Relaxed structures from a DFT study of an O vacancy holding one H in amorphous InGaZnO4 (cooled at 270 K/ps)

They can include metastable forms and reference structures, such as a clean host or a free molecule. Learned potentials proposed many of the starting structures, and made any amorphous part.

A periodic cell (Ga24HIn24O95Zn24, charge +1), relaxed in r2SCAN:
168
Lattice="13.0541 0 0 0 13.0541 0 0 0 13.0541" pbc="T T T"
O 11.214 4.268 0.179
O 9.774 1.964 0.271
O 4.33 11.839 0.307
O 10.012 11.789 0.437
In 4.732 6.844 0.469
O 9.65 8.211 0.719
O 7.194 10.298 0.651
O 0.047 2.403 1.05
Zn 3.773 3.482 0.987
Zn 6.733 4.589 1.013
O 0.332 12.187 1.09
In 2.505 12.672 1.059
Ga 11.258 2.682 1.209
O 2.19 9.957 1.286
In 9.142 10.135 1.326
Zn 9.438 0.33 1.36
O 8.79 4.916 1.365
O 4.737 9.202 1.357
Ga 0.418 10.155 1.633
Zn 6.629 1.669 1.714
O 3.081 1.571 1.778
O 6.27 6.316 1.779
Zn 12.389 6.977 1.82
Zn 9.448 6.721 1.944
In 5.581 11.066 1.947
O 5.626 3.3 2.001
O 0.483 5.203 2.023
O 3.133 6.937 2.035
Ga 3.185 8.778 2.315
O 5.778 0.083 2.539
O 12.914 8.634 2.538
O 11.042 0.577 2.583
O 8.284 1.173 2.679
In 1.452 2.503 2.657
O 2.918 4.14 2.734
Ga 12.598 12.772 2.71
Ga 2.059 5.772 2.906
O 3.203 12.037 2.938
O 11.011 3.253 2.965
Zn 9.244 4.272 3.102
O 11.068 6.31 3.093
O 9.969 10.009 3.199
Zn 4.09 0.667 3.427
O 0.036 11.098 3.393
Ga 6.729 6.272 3.528
Zn 4.696 3.836 3.696
O 8.552 6.236 3.697
O 6.772 10.792 3.693
O 0.739 0.668 3.784
In 12.382 4.738 3.819
In 9.936 1.544 4.144
O 3.261 8.732 4.105
H 6.107 4.922 4.165
In 11.886 9.406 4.161
Zn 1.782 11.975 4.183
In 7.041 13.029 4.238
O 1.023 6.228 4.419
O 6.139 7.728 4.476
O 0.796 3.262 4.562
O 4.029 2.19 4.687
Ga 9.299 10.811 4.706
O 9.025 12.621 4.735
O 9.108 3.386 4.782
Ga 6.553 9.488 4.993
In 10.03 6.447 5.185
O 3.839 5.054 5.292
In 4.286 7.219 5.294
Zn 0.019 1.625 5.444
O 5.189 12.849 5.394
O 6.937 1.888 5.475
O 10.994 8.21 5.615
O 0.495 9.215 5.643
Zn 2.489 9.666 5.566
O 11.476 5.012 5.658
O 10.969 10.863 5.657
Ga 0.982 7.42 5.817
O 8.212 9.783 5.781
O 11.223 1.431 5.946
In 2.583 3.285 5.887
O 2.461 11.533 5.935
O 5.086 9.594 6.117
Ga 5.285 1.501 6.192
Ga 7.968 3.258 6.19
O 2.711 7.791 6.505
Zn 10.622 12.549 6.515
Zn 4.5 11.496 6.558
O 6.933 4.639 6.72
Zn 5.051 4.689 6.811
O 1.4 1.362 6.871
O 8.977 6.939 6.916
Zn 9.554 8.788 6.876
Zn 12.36 10.205 6.931
O 4.357 2.856 7.221
Zn 1.276 12.491 7.17
In 12.615 4.827 7.319
O 5.159 6.712 7.334
O 9.214 0.463 7.367
O 1.454 3.927 7.548
O 0.616 6.665 7.466
O 12.328 12.184 7.625
Ga 10.451 1.885 7.754
O 9.101 3.209 7.774
In 7.261 6.436 7.848
O 5.9 0.74 7.92
In 4.932 8.775 8.116
Zn 2.579 6.584 8.153
Zn 7.667 0.054 8.295
O 12.022 3.013 8.364
O 4.578 10.842 8.412
Ga 1.202 2.312 8.537
O 12.62 9.282 8.626
O 9.705 9.746 8.627
O 6.934 8.456 8.726
O 1.787 11.623 8.769
In 4.647 1.805 9.124
O 11.77 5.681 9.104
Zn 12.735 7.31 9.13
O 3.147 8.328 9.145
O 10.721 0.966 9.426
Ga 8.033 9.76 9.428
O 7.304 11.484 9.408
Ga 12.18 12.89 9.372
Ga 8.522 3.702 9.472
In 1.645 9.734 9.54
O 7.508 5.217 9.552
O 0.608 0.909 9.745
O 2.713 2.345 9.717
Ga 11.195 9.837 9.695
O 2.888 5.605 9.8
Ga 5.492 11.421 9.861
Ga 11.7 4.083 9.954
O 8.03 2.067 10.338
In 2.387 12.692 10.418
O 4.583 12.979 10.436
O 11.775 11.407 10.454
O 5.257 3.067 10.613
O 0.836 8.018 10.617
O 10.028 3.725 10.682
Zn 2.77 7.196 10.807
O 11.14 8.526 11.03
O 13.037 3.693 11.098
In 3.428 4.081 11.08
O 8.38 9.223 11.222
In 10.068 1.613 11.288
Zn 7.261 6.034 11.303
O 5.441 10.178 11.268
O 2.225 10.752 11.282
Ga 6.758 2.661 11.587
O 9.22 6.231 11.741
O 11.932 0.762 11.948
Ga 9.609 7.968 11.933
In 0.69 1.911 12.008
Ga 12.755 8.333 12.043
O 2.211 0.544 12.248
O 6.333 7.457 12.181
Ga 6.756 9.248 12.214
Zn 5.082 0.167 12.327
O 7.565 4.179 12.276
O 3.337 7.893 12.397
In 3.626 9.931 12.558
In 11.897 11.838 12.557
O 2.082 3.62 12.666
Ga 9.48 4.63 12.66
O 6.404 1.37 12.823
O 4.562 4.841 12.794
In 0.238 4.758 12.968
O 12.72 6.794 12.981
O 12.573 9.877 13.035

A periodic cell (Ga24HIn24O95Zn24, charge +1), relaxed in HSE06:
168
Lattice="13.0541 0 0 0 13.0541 0 0 0 13.0541" pbc="T T T"
O 11.209 4.298 0.182
O 9.817 1.962 0.264
O 4.319 11.85 0.323
O 10.033 11.78 0.443
In 4.737 6.83 0.458
O 9.644 8.221 0.723
O 7.208 10.299 0.666
O 0.04 2.406 1.049
Zn 3.769 3.488 0.986
Zn 6.753 4.593 1.037
O 0.328 12.186 1.096
In 2.498 12.698 1.053
Ga 11.262 2.724 1.21
O 2.187 9.926 1.297
In 9.155 10.141 1.326
Zn 9.47 0.339 1.363
O 8.796 4.914 1.373
O 4.74 9.226 1.368
Ga 0.42 10.159 1.631
Zn 6.632 1.659 1.718
O 3.06 1.589 1.765
O 6.26 6.318 1.784
Zn 12.394 6.974 1.818
In 5.592 11.072 1.943
O 5.633 3.298 1.996
O 0.478 5.201 2.009
Zn 9.444 6.722 1.95
O 3.133 6.93 2.01
Ga 3.199 8.762 2.314
O 5.771 0.079 2.549
O 12.854 8.657 2.518
O 11.034 0.553 2.624
O 8.285 1.159 2.677
In 1.438 2.506 2.652
O 2.908 4.138 2.727
Ga 12.597 12.768 2.714
Ga 2.057 5.769 2.88
O 3.168 12.069 2.926
O 11.025 3.257 2.971
Zn 9.273 4.281 3.12
O 11.064 6.296 3.089
O 9.949 10.033 3.203
Zn 4.08 0.679 3.414
O 0.034 11.097 3.392
Ga 6.732 6.286 3.529
Zn 4.689 3.828 3.684
O 8.553 6.232 3.709
O 6.733 10.799 3.701
O 0.729 0.678 3.776
In 12.389 4.746 3.816
O 3.263 8.7 4.101
In 9.919 1.521 4.152
H 6.092 4.944 4.171
In 11.868 9.42 4.152
Zn 1.769 11.987 4.185
In 7.021 13.026 4.243
O 1.026 6.226 4.39
O 6.134 7.73 4.481
O 0.803 3.266 4.553
O 4.019 2.196 4.688
Ga 9.297 10.824 4.72
O 8.988 12.623 4.744
O 9.11 3.358 4.786
Ga 6.542 9.491 4.989
In 10.035 6.462 5.185
O 3.827 5.058 5.305
In 4.294 7.217 5.308
Zn 0.02 1.631 5.445
O 5.187 12.851 5.414
O 6.919 1.892 5.468
Zn 2.463 9.635 5.549
O 10.946 8.244 5.59
O 0.473 9.173 5.63
O 11.502 5.059 5.651
O 10.972 10.877 5.651
Ga 0.988 7.388 5.807
O 8.196 9.796 5.775
O 11.219 1.425 5.942
In 2.585 3.292 5.873
O 2.443 11.499 5.928
O 5.082 9.581 6.12
Ga 5.281 1.499 6.198
Ga 7.954 3.254 6.181
O 2.706 7.773 6.494
Zn 4.482 11.476 6.548
Zn 10.662 12.557 6.533
O 6.932 4.646 6.702
Zn 5.055 4.677 6.801
O 1.421 1.332 6.853
O 8.966 6.93 6.906
Zn 9.512 8.785 6.877
Zn 12.347 10.175 6.922
O 4.352 2.846 7.222
Zn 1.282 12.465 7.188
In 12.599 4.814 7.33
O 5.168 6.719 7.334
O 9.234 0.439 7.384
O 1.422 3.876 7.533
O 0.629 6.633 7.454
O 12.344 12.167 7.646
Ga 10.425 1.891 7.757
O 9.043 3.179 7.78
In 7.261 6.425 7.842
O 5.921 0.759 7.927
In 4.95 8.774 8.113
Zn 2.588 6.594 8.158
Zn 7.675 0.029 8.293
O 11.918 3.051 8.342
O 4.609 10.828 8.413
Ga 1.287 2.266 8.516
O 12.626 9.284 8.63
O 9.706 9.729 8.641
O 6.94 8.45 8.728
O 1.824 11.622 8.79
In 4.687 1.81 9.133
O 11.791 5.689 9.112
Zn 12.755 7.315 9.115
O 3.155 8.34 9.129
O 10.722 0.974 9.435
Ga 8.036 9.75 9.44
O 7.307 11.469 9.418
Ga 12.179 12.903 9.383
Ga 8.509 3.698 9.48
O 7.507 5.219 9.545
In 1.666 9.742 9.553
O 0.622 0.918 9.716
O 2.758 2.324 9.707
Ga 11.202 9.839 9.696
O 2.908 5.609 9.808
Ga 11.678 4.088 9.942
Ga 5.496 11.409 9.87
O 8.037 2.078 10.368
In 2.401 12.691 10.433
O 4.592 12.971 10.437
O 11.776 11.41 10.453
O 5.261 3.065 10.629
O 0.848 8.036 10.613
O 10.015 3.737 10.687
Zn 2.784 7.217 10.8
O 11.144 8.539 11.041
O 12.988 3.68 11.108
In 3.432 4.083 11.076
O 8.376 9.22 11.231
In 10.086 1.631 11.286
Zn 7.269 6.042 11.299
O 5.452 10.198 11.3
O 2.261 10.751 11.283
Ga 6.764 2.666 11.606
O 9.22 6.245 11.749
O 11.945 0.745 11.917
Ga 9.614 7.979 11.94
In 0.673 1.92 12.009
Ga 12.764 8.34 12.037
O 2.168 0.537 12.244
O 6.341 7.461 12.194
Ga 6.759 9.25 12.232
Zn 5.114 0.139 12.322
O 7.563 4.189 12.288
O 3.38 7.905 12.385
O 2.057 3.632 12.628
In 3.63 9.936 12.582
In 11.902 11.837 12.552
Ga 9.475 4.648 12.662
O 6.415 1.363 12.824
O 4.533 4.843 12.787
In 0.231 4.769 12.948
O 12.747 6.802 12.973
O 12.604 9.891 13.015

A periodic cell (Ga24HIn24O95Zn24, net moment 1 μB), relaxed in r2SCAN:
168
Lattice="13.0541 0 0 0 13.0541 0 0 0 13.0541" pbc="T T T"
O 12.547 9.851 0
O 11.141 4.287 0.199
O 9.705 1.995 0.301
O 4.329 11.844 0.294
In 4.676 6.947 0.509
O 9.999 11.752 0.561
O 9.646 8.204 0.749
O 7.182 10.302 0.676
O 13.022 2.391 0.987
Zn 6.719 4.696 1.028
O 0.294 12.284 0.977
In 2.495 12.772 1
Zn 3.83 3.508 1.132
O 2.198 10.108 1.148
Ga 11.196 2.694 1.279
O 4.703 9.177 1.275
Zn 9.43 0.335 1.384
O 8.788 5.036 1.385
In 9.103 10.095 1.419
Ga 0.427 10.246 1.606
Zn 6.692 1.618 1.688
Zn 0.803 6.941 1.681
O 3.036 1.741 1.817
O 6.093 6.299 1.908
In 5.536 11.065 1.924
O 5.761 3.268 1.978
O 0.604 4.941 2.032
Zn 9.676 6.727 2.027
O 2.83 7.065 2.017
Ga 3.108 8.936 2.244
O 0.219 8.58 2.427
O 5.764 0.089 2.534
O 11.062 0.77 2.505
In 1.395 2.788 2.589
Ga 12.574 12.839 2.611
O 8.296 1.202 2.7
O 3.139 12.148 2.877
O 10.993 3.429 2.985
O 3.197 4.262 2.985
Zn 9.164 4.252 3.109
O 10.03 9.807 3.238
O 11.155 6.682 3.343
O 13.026 11.131 3.261
Zn 4.074 0.707 3.403
Ga 2.74 5.933 3.548
Ga 6.73 6.311 3.593
O 6.797 10.807 3.602
O 0.686 0.76 3.69
Zn 4.972 3.618 3.705
In 12.447 4.941 3.766
O 8.548 6.147 3.756
In 11.838 8.742 3.881
O 3.364 9.168 3.987
Zn 1.687 12.092 4.101
In 9.915 1.547 4.176
In 7.068 12.967 4.212
H 5.927 4.974 4.291
O 1.129 6.276 4.418
O 6.291 7.841 4.458
O 0.807 3.317 4.59
O 9.089 12.555 4.551
O 4.095 2.171 4.713
Ga 9.551 10.789 4.736
O 9.057 3.393 4.812
Ga 6.671 9.595 4.976
Zn 13.003 1.665 5.332
In 9.981 6.402 5.291
In 4.344 7.669 5.279
O 6.9 1.863 5.39
O 0.348 8.911 5.428
Zn 2.145 9.759 5.357
O 5.201 12.777 5.392
O 11.527 5.061 5.633
O 10.832 8.279 5.723
O 11.112 10.946 5.69
O 8.283 9.918 5.794
O 11.192 1.475 5.909
Ga 1.201 7.315 5.944
O 2.306 11.586 5.858
In 2.535 3.05 5.963
O 5.196 9.617 6.088
Ga 5.321 1.399 6.225
Ga 7.868 3.232 6.18
O 3.186 5.058 6.205
O 2.726 8.207 6.479
Zn 4.362 11.427 6.476
Zn 10.755 12.559 6.591
O 6.808 4.609 6.709
Zn 4.954 4.719 6.748
Zn 12.068 9.628 6.696
O 1.349 1.318 6.775
O 8.914 6.872 6.992
Zn 9.327 8.753 6.958
Zn 1.053 12.394 7.134
O 9.194 0.439 7.215
O 4.38 2.718 7.248
O 5.195 6.831 7.201
In 12.524 4.716 7.344
O 0.761 6.452 7.498
Ga 10.319 1.871 7.752
O 8.924 3.166 7.777
O 1.32 3.743 7.795
O 12.272 12.421 7.787
O 6.051 0.715 7.914
In 7.154 6.424 7.858
Zn 2.454 5.425 8.037
In 4.873 8.774 8.11
Zn 7.76 12.975 8.262
O 11.715 3.032 8.363
O 4.613 10.87 8.351
Ga 1.244 2.046 8.54
O 12.605 9.211 8.507
O 9.694 9.667 8.673
O 1.844 11.706 8.709
O 6.914 8.451 8.756
In 4.807 1.75 9.143
O 11.809 5.68 9.124
Zn 12.885 7.254 9.106
O 3.234 8.488 9.285
O 7.356 11.445 9.425
O 10.449 0.931 9.464
O 2.792 1.79 9.548
Ga 8.428 3.712 9.477
Ga 8.035 9.712 9.486
In 1.68 9.82 9.463
Ga 11.999 12.967 9.53
O 7.399 5.22 9.569
Ga 11.243 9.762 9.657
O 0.442 0.978 9.845
Ga 5.527 11.393 9.815
O 2.958 5.489 9.866
Ga 11.608 4.077 9.967
O 7.911 2.119 10.365
In 2.465 12.797 10.352
O 11.719 11.342 10.459
O 4.723 12.951 10.452
O 0.849 8.108 10.564
O 5.162 3.039 10.715
O 9.925 3.765 10.7
Zn 2.769 7.223 10.653
O 12.933 3.64 11.112
O 11.175 8.486 11.055
O 2.231 10.856 11.223
In 9.927 1.649 11.325
In 3.474 4.139 11.302
Zn 7.249 6.087 11.301
O 8.381 9.214 11.275
O 5.471 10.178 11.26
Ga 6.71 2.701 11.658
O 9.202 6.26 11.717
O 11.782 0.677 11.856
In 0.559 1.835 11.995
Ga 9.634 7.983 11.97
Ga 12.805 8.312 12.049
O 2.194 0.607 12.219
Ga 6.75 9.251 12.247
Zn 5.213 0.075 12.315
O 7.516 4.23 12.316
O 6.327 7.459 12.254
O 3.287 7.871 12.336
In 3.599 9.94 12.442
In 11.818 11.774 12.547
O 2.047 3.601 12.692
Ga 9.435 4.679 12.672
O 6.483 1.327 12.824
In 0.161 4.67 12.976
O 4.572 4.886 12.961
O 0.03 6.77 12.96

A periodic cell (Ga24HIn24O95Zn24, net moment 1 μB), relaxed in HSE06:
168
Lattice="13.0541 0 0 0 13.0541 0 0 0 13.0541" pbc="T T T"
O 11.142 4.326 0.194
O 9.745 2.002 0.295
O 4.327 11.856 0.315
In 4.697 6.957 0.503
O 10.023 11.749 0.559
O 9.656 8.208 0.747
O 7.209 10.299 0.694
O 13.017 2.401 0.979
Zn 6.734 4.698 1.045
O 0.292 12.285 0.978
In 2.488 12.797 0.996
Zn 3.838 3.522 1.145
O 2.2 10.081 1.156
Ga 11.204 2.744 1.271
O 4.717 9.193 1.283
Zn 9.468 0.349 1.382
O 8.792 5.029 1.39
In 9.136 10.098 1.406
Ga 0.432 10.246 1.605
Zn 6.693 1.611 1.697
Zn 0.802 6.956 1.663
O 3.015 1.762 1.802
O 6.094 6.305 1.91
In 5.558 11.073 1.915
O 5.768 3.27 1.985
O 0.595 4.947 2.019
Zn 9.671 6.721 2.024
O 2.83 7.074 2.008
Ga 3.13 8.935 2.249
O 0.163 8.581 2.401
O 5.755 0.087 2.546
O 11.06 0.753 2.548
In 1.38 2.792 2.581
Ga 12.577 12.838 2.611
O 8.297 1.176 2.696
O 3.107 12.18 2.864
O 11.009 3.453 2.975
O 3.191 4.266 2.975
Zn 9.18 4.243 3.127
O 10.026 9.824 3.237
O 11.142 6.676 3.347
O 13.039 11.135 3.252
Zn 4.061 0.726 3.386
Ga 2.731 5.934 3.52
Ga 6.727 6.32 3.595
O 6.754 10.815 3.616
O 0.68 0.768 3.682
Zn 4.961 3.622 3.705
In 12.448 4.946 3.759
O 8.541 6.126 3.77
In 11.814 8.725 3.87
O 3.362 9.152 3.991
Zn 1.679 12.102 4.105
In 9.889 1.497 4.192
In 7.041 12.958 4.222
H 5.912 4.995 4.302
O 1.13 6.262 4.4
O 6.275 7.842 4.455
O 0.813 3.319 4.575
O 9.047 12.541 4.571
O 4.087 2.175 4.716
Ga 9.54 10.784 4.746
O 9.06 3.344 4.812
Ga 6.653 9.592 4.973
Zn 12.995 1.674 5.319
In 9.981 6.403 5.29
In 4.342 7.669 5.29
Zn 2.121 9.729 5.347
O 6.892 1.853 5.396
O 0.325 8.871 5.41
O 5.202 12.776 5.424
O 11.539 5.085 5.628
O 10.802 8.283 5.701
O 11.089 10.939 5.708
O 8.268 9.901 5.779
O 11.184 1.464 5.905
Ga 1.196 7.286 5.929
O 2.285 11.556 5.856
In 2.533 3.046 5.959
O 5.19 9.605 6.097
Ga 5.323 1.395 6.239
Ga 7.864 3.221 6.176
O 3.182 5.031 6.232
O 2.71 8.178 6.458
Zn 4.348 11.411 6.479
Zn 10.774 12.555 6.614
O 6.811 4.605 6.696
Zn 12.057 9.597 6.679
O 1.355 1.318 6.756
Zn 4.956 4.704 6.76
O 8.908 6.861 6.981
Zn 9.304 8.746 6.959
O 9.207 0.421 7.24
O 5.213 6.836 7.199
Zn 1.066 12.392 7.153
O 4.38 2.705 7.253
In 12.508 4.717 7.347
O 0.75 6.437 7.484
Ga 10.306 1.87 7.754
O 8.895 3.146 7.784
O 1.292 3.724 7.798
In 7.159 6.409 7.847
O 12.284 12.443 7.808
O 6.062 0.733 7.933
Zn 2.428 5.401 8.05
In 4.906 8.771 8.115
Zn 7.758 12.968 8.27
O 11.668 3.065 8.352
O 4.634 10.856 8.361
Ga 1.26 2.024 8.524
O 12.592 9.213 8.499
O 9.693 9.654 8.68
O 1.843 11.698 8.732
O 6.929 8.44 8.762
In 4.812 1.748 9.15
O 11.82 5.687 9.124
Zn 12.887 7.27 9.086
O 3.25 8.484 9.254
O 7.357 11.431 9.433
O 10.454 0.954 9.476
O 2.805 1.72 9.503
Ga 8.423 3.709 9.481
Ga 8.041 9.706 9.496
In 1.722 9.819 9.472
Ga 11.998 12.985 9.547
O 7.4 5.22 9.559
Ga 11.246 9.77 9.652
O 0.437 1.004 9.84
Ga 5.533 11.384 9.827
O 2.968 5.489 9.874
Ga 11.596 4.091 9.961
O 7.918 2.133 10.391
In 2.479 12.791 10.359
O 0.863 8.129 10.547
O 11.702 11.35 10.459
O 4.733 12.942 10.458
Zn 2.792 7.241 10.642
O 5.146 3.031 10.727
O 9.918 3.777 10.7
O 12.891 3.638 11.127
O 11.185 8.495 11.057
O 2.286 10.851 11.216
In 9.946 1.671 11.325
In 3.489 4.17 11.318
Zn 7.259 6.094 11.294
O 8.388 9.216 11.283
O 5.487 10.194 11.291
Ga 6.705 2.709 11.665
O 9.203 6.273 11.72
O 11.791 0.669 11.838
In 0.551 1.846 11.984
Ga 9.646 7.991 11.968
Ga 12.822 8.324 12.033
O 2.159 0.596 12.213
Zn 5.227 0.065 12.314
O 7.511 4.239 12.319
O 6.345 7.468 12.262
O 3.335 7.884 12.323
Ga 6.766 9.258 12.262
In 3.614 9.947 12.467
In 11.829 11.777 12.541
O 2.031 3.612 12.649
Ga 9.431 4.695 12.672
O 6.476 1.337 12.829
O 0.067 6.777 12.928
In 0.164 4.684 12.962
O 4.561 4.903 12.969
O 12.579 9.866 13.032

A periodic cell (Ga24HIn24O95Zn24, charge -1), relaxed in r2SCAN:
168
Lattice="13.0541 0 0 0 13.0541 0 0 0 13.0541" pbc="T T T"
O 12.538 9.853 0
O 11.129 4.285 0.195
O 9.704 1.996 0.31
O 4.33 11.853 0.294
In 4.654 6.951 0.532
O 9.98 11.743 0.571
O 7.169 10.308 0.678
O 9.632 8.211 0.759
O 13.013 2.363 0.995
Zn 6.736 4.709 1.046
O 0.281 12.29 0.97
In 2.489 12.78 0.991
O 2.196 10.143 1.129
Zn 3.859 3.531 1.168
Ga 11.2 2.701 1.29
O 4.699 9.189 1.262
Zn 9.433 0.333 1.39
O 8.794 5.04 1.385
In 9.073 10.096 1.45
Ga 0.427 10.245 1.599
Zn 6.695 1.613 1.687
Zn 0.86 6.907 1.71
O 3.038 1.768 1.802
O 6.102 6.31 1.915
In 5.511 11.065 1.947
O 5.781 3.27 1.981
O 0.572 4.91 2.004
Zn 9.694 6.732 2.033
O 2.837 7.094 1.991
Ga 3.092 8.957 2.236
O 0.242 8.574 2.412
O 5.766 0.09 2.538
O 11.061 0.764 2.51
In 1.414 2.853 2.57
Ga 12.582 12.846 2.611
O 8.297 1.2 2.704
O 3.14 12.186 2.865
O 11.002 3.433 2.997
O 3.209 4.306 2.981
Zn 9.186 4.26 3.117
O 10.046 9.806 3.245
O 11.179 6.692 3.345
O 13.029 11.127 3.251
Zn 4.074 0.748 3.372
Ga 2.945 6.026 3.647
Ga 6.753 6.319 3.6
O 6.838 10.812 3.585
O 0.689 0.754 3.698
Zn 4.973 3.644 3.709
O 8.581 6.141 3.747
In 12.5 4.971 3.788
In 11.873 8.739 3.878
O 3.411 9.338 3.94
Zn 1.701 12.096 4.099
In 9.922 1.556 4.176
In 7.082 12.962 4.21
H 6.037 4.923 4.269
O 1.179 6.274 4.395
O 6.401 7.856 4.477
O 9.112 12.56 4.549
O 0.815 3.313 4.594
O 4.108 2.178 4.707
Ga 9.584 10.796 4.742
O 9.053 3.392 4.818
Ga 6.705 9.608 4.977
In 4.347 7.644 5.127
Zn 13 1.668 5.32
In 9.994 6.411 5.289
Zn 2.16 9.762 5.333
O 6.91 1.841 5.398
O 0.373 8.889 5.43
O 5.219 12.763 5.39
O 11.529 5.061 5.633
O 10.835 8.291 5.719
O 11.15 10.952 5.69
O 8.307 9.959 5.814
O 11.191 1.478 5.913
Ga 1.279 7.297 5.935
O 2.298 11.597 5.861
In 2.537 3.018 5.977
O 5.209 9.618 6.047
Ga 5.328 1.378 6.227
Ga 7.854 3.229 6.177
O 3.145 4.994 6.299
Zn 4.358 11.406 6.445
O 2.781 8.247 6.464
Zn 10.768 12.562 6.589
O 6.79 4.591 6.727
Zn 4.94 4.753 6.74
Zn 12.09 9.609 6.689
O 1.34 1.314 6.781
O 8.919 6.868 6.993
Zn 9.325 8.752 6.954
Zn 1.041 12.387 7.134
O 9.198 0.42 7.219
O 5.197 6.806 7.171
O 4.377 2.666 7.252
In 12.525 4.722 7.344
O 0.778 6.456 7.494
Ga 10.302 1.868 7.754
O 8.896 3.15 7.782
O 1.277 3.724 7.844
In 7.143 6.433 7.846
O 12.265 12.441 7.804
O 6.058 0.688 7.921
In 4.798 8.732 8.014
Zn 2.435 5.378 8.089
Zn 7.761 12.942 8.25
O 4.574 10.837 8.328
O 11.669 3.051 8.356
O 12.593 9.213 8.512
Ga 1.234 2.026 8.553
O 6.873 8.447 8.732
O 9.678 9.646 8.682
O 1.813 11.704 8.72
In 4.806 1.726 9.143
O 11.809 5.693 9.121
Zn 12.899 7.259 9.092
O 3.217 8.465 9.281
O 7.336 11.418 9.408
O 10.431 0.938 9.473
O 2.789 1.766 9.548
Ga 8.405 3.715 9.476
Ga 8.005 9.683 9.474
In 1.684 9.811 9.459
Ga 11.98 12.971 9.549
O 7.389 5.23 9.569
Ga 11.228 9.755 9.662
Ga 5.503 11.355 9.781
O 0.426 0.978 9.86
O 2.934 5.474 9.907
Ga 11.583 4.088 9.955
O 7.899 2.126 10.375
In 2.457 12.789 10.356
O 4.719 12.923 10.439
O 11.685 11.34 10.465
O 0.837 8.108 10.571
O 5.147 3.017 10.725
O 9.903 3.778 10.701
Zn 2.762 7.22 10.663
O 12.893 3.634 11.107
O 11.162 8.487 11.068
O 2.232 10.849 11.217
In 9.918 1.662 11.332
In 3.464 4.117 11.326
Zn 7.234 6.094 11.302
O 8.358 9.203 11.27
O 5.465 10.182 11.261
Ga 6.699 2.702 11.668
O 9.189 6.267 11.721
O 11.765 0.668 11.849
In 0.543 1.839 12.005
Ga 9.617 7.992 11.98
Ga 12.797 8.309 12.059
O 2.179 0.607 12.216
Zn 5.238 0.048 12.296
O 7.503 4.234 12.321
O 6.315 7.455 12.269
O 3.292 7.88 12.329
Ga 6.734 9.25 12.256
In 3.601 9.945 12.442
In 11.797 11.77 12.556
O 2.002 3.595 12.676
Ga 9.425 4.684 12.67
O 6.491 1.313 12.822
In 0.139 4.688 12.954
O 4.558 4.887 12.97
O 0.027 6.78 12.984
